Relaxed structures: Fm-3m Ag(111) on P63/mmc Re(0001)

1 cell of Ag(111) on 1 of Re(0001), with [01-1] along [11-20]; the film is strained by −4.7% and −4.7% in the plane and +3.9% along its normal. The learned potential PET-MAD placed the film on the substrate, for up to three pairs of terminations. DFT then relaxed up to 6 Å on each side of the interface, with the rest of the substrate held and the rest of the film rigid, and the same atoms of each slab alone.

The strained slab of Fm-3m Ag(111) alone (Ag5), relaxed in r2SCAN+rVV10:
5
Lattice="2.751 0 0 -1.3755 2.3824 0 0 0 23.04" pbc="T T F"
Ag -0.02 1.578 6.617
Ag 1.355 2.373 9.084
Ag 1.354 0.787 11.52
Ag -0.017 1.58 13.956
Ag 1.358 2.375 16.423
